Relaxed structures: Cr3C2

Biaxial strain was applied to Cr3C2 in the (110) plane. Positive strain is tensile. The atoms and the rest of the lattice relaxed, so that the only stress is the imposed one.

Cr3C2 (P4/mbm), relaxed in r2SCAN (VASP):
{"group": "P4/mbm", "cell": {"a": 5.208, "c": 3.097}, "sites": [["C", "4g", 0.109, 0.391, 0], ["Cr", "2a", 0, 0, 0], ["Cr", "4h", 0.1783, 0.6783, 0.5]]}

Cr3C2 (P4/mbm), relaxed in OFR2 (VASP):
{"group": "P4/mbm", "cell": {"a": 5.205, "c": 3.085}, "sites": [["C", "4g", 0.1129, 0.3871, 0], ["Cr", "2a", 0, 0, 0], ["Cr", "4h", 0.1753, 0.6753, 0.5]]}

Cr3C2 (P4/mbm), +0.5% biaxial strain in the (110) plane, relaxed in r2SCAN (VASP):
{"group": "Cmmm", "cell": {"a": 7.333, "b": 7.402, "c": 3.112}, "sites": [["C", "4g", 0.1088, 0, 0], ["C", "4i", 0, 0.3911, 0], ["Cr", "4e", 0.25, 0.25, 0], ["Cr", "4h", 0.1784, 0.5, 0.5], ["Cr", "4j", 0, 0.1789, 0.5]]}

Cr3C2 (P4/mbm), +0.5% biaxial strain in the (110) plane, relaxed in PBEsol (VASP):
{"group": "Cmmm", "cell": {"a": 7.322, "b": 7.393, "c": 3.061}, "sites": [["C", "4g", 0.1142, 0, 0], ["C", "4i", 0, 0.3853, 0], ["Cr", "4e", 0.25, 0.25, 0], ["Cr", "4h", 0.1712, 0.5, 0.5], ["Cr", "4j", 0, 0.1711, 0.5]]}

Cr3C2 (P4/mbm), +0.5% biaxial strain in the (110) plane, relaxed in OFR2 (VASP):
{"group": "Cmmm", "cell": {"a": 7.326, "b": 7.396, "c": 3.101}, "sites": [["C", "4g", 0.1125, 0, 0], ["C", "4i", 0, 0.3871, 0], ["Cr", "4e", 0.25, 0.25, 0], ["Cr", "4h", 0.1755, 0.5, 0.5], ["Cr", "4j", 0, 0.1759, 0.5]]}

Cr3C2 (P4/mbm), +1% biaxial strain in the (110) plane, relaxed in r2SCAN (VASP):
{"group": "Cmmm", "cell": {"a": 7.303, "b": 7.439, "c": 3.128}, "sites": [["C", "4g", 0.1087, 0, 0], ["C", "4i", 0, 0.3913, 0], ["Cr", "4e", 0.25, 0.25, 0], ["Cr", "4h", 0.1783, 0.5, 0.5], ["Cr", "4j", 0, 0.1793, 0.5]]}

Cr3C2 (P4/mbm), +1% biaxial strain in the (110) plane, relaxed in PBEsol (VASP):
{"group": "Cmmm", "cell": {"a": 7.29, "b": 7.43, "c": 3.076}, "sites": [["C", "4g", 0.1139, 0, 0], ["C", "4i", 0, 0.3852, 0], ["Cr", "4e", 0.25, 0.25, 0], ["Cr", "4h", 0.1713, 0.5, 0.5], ["Cr", "4j", 0, 0.1711, 0.5]]}

Cr3C2 (P4/mbm), +1% biaxial strain in the (110) plane, relaxed in OFR2 (VASP):
{"group": "Cmmm", "cell": {"a": 7.294, "b": 7.433, "c": 3.117}, "sites": [["C", "4g", 0.1123, 0, 0], ["C", "4i", 0, 0.3871, 0], ["Cr", "4e", 0.25, 0.25, 0], ["Cr", "4h", 0.1756, 0.5, 0.5], ["Cr", "4j", 0, 0.1763, 0.5]]}

Cr3C2 (P4/mbm), +1.5% biaxial strain in the (110) plane, relaxed in r2SCAN (VASP):
{"group": "Cmmm", "cell": {"a": 7.273, "b": 7.476, "c": 3.143}, "sites": [["C", "4g", 0.1086, 0, 0], ["C", "4i", 0, 0.3914, 0], ["Cr", "4e", 0.25, 0.25, 0], ["Cr", "4h", 0.1783, 0.5, 0.5], ["Cr", "4j", 0, 0.1798, 0.5]]}

Cr3C2 (P4/mbm), +1.5% biaxial strain in the (110) plane, relaxed in PBEsol (VASP):
{"group": "Cmmm", "cell": {"a": 7.259, "b": 7.466, "c": 3.092}, "sites": [["C", "4g", 0.1138, 0, 0], ["C", "4i", 0, 0.3849, 0], ["Cr", "4e", 0.25, 0.25, 0], ["Cr", "4h", 0.1713, 0.5, 0.5], ["Cr", "4j", 0, 0.171, 0.5]]}

Cr3C2 (P4/mbm), +1.5% biaxial strain in the (110) plane, relaxed in OFR2 (VASP):
{"group": "Cmmm", "cell": {"a": 7.263, "b": 7.47, "c": 3.132}, "sites": [["C", "4g", 0.1121, 0, 0], ["C", "4i", 0, 0.387, 0], ["Cr", "4e", 0.25, 0.25, 0], ["Cr", "4h", 0.1756, 0.5, 0.5], ["Cr", "4j", 0, 0.1766, 0.5]]}

Cr3C2 (P4/mbm), +1.5% biaxial strain in the (110) plane, other dimensions held, relaxed in r2SCAN (VASP):
{"group": "Cmmm", "cell": {"a": 7.366, "b": 7.476, "c": 3.143}, "sites": [["C", "4g", 0.1081, 0, 0], ["C", "4i", 0, 0.3919, 0], ["Cr", "4e", 0.25, 0.25, 0], ["Cr", "4h", 0.1787, 0.5, 0.5], ["Cr", "4j", 0, 0.1797, 0.5]]}

Cr3C2 (P4/mbm), +1.5% biaxial strain in the (110) plane, other dimensions held, relaxed in PBEsol (VASP):
{"group": "Cmmm", "cell": {"a": 7.356, "b": 7.466, "c": 3.092}, "sites": [["C", "4g", 0.114, 0, 0], ["C", "4i", 0, 0.3851, 0], ["Cr", "4e", 0.25, 0.25, 0], ["Cr", "4h", 0.1704, 0.5, 0.5], ["Cr", "4j", 0, 0.1703, 0.5]]}

Cr3C2 (P4/mbm), +1.5% biaxial strain in the (110) plane, other dimensions held, relaxed in OFR2 (VASP):
{"group": "Cmmm", "cell": {"a": 7.36, "b": 7.47, "c": 3.132}, "sites": [["C", "4g", 0.112, 0, 0], ["C", "4i", 0, 0.3872, 0], ["Cr", "4e", 0.25, 0.25, 0], ["Cr", "4h", 0.1752, 0.5, 0.5], ["Cr", "4j", 0, 0.176, 0.5]]}
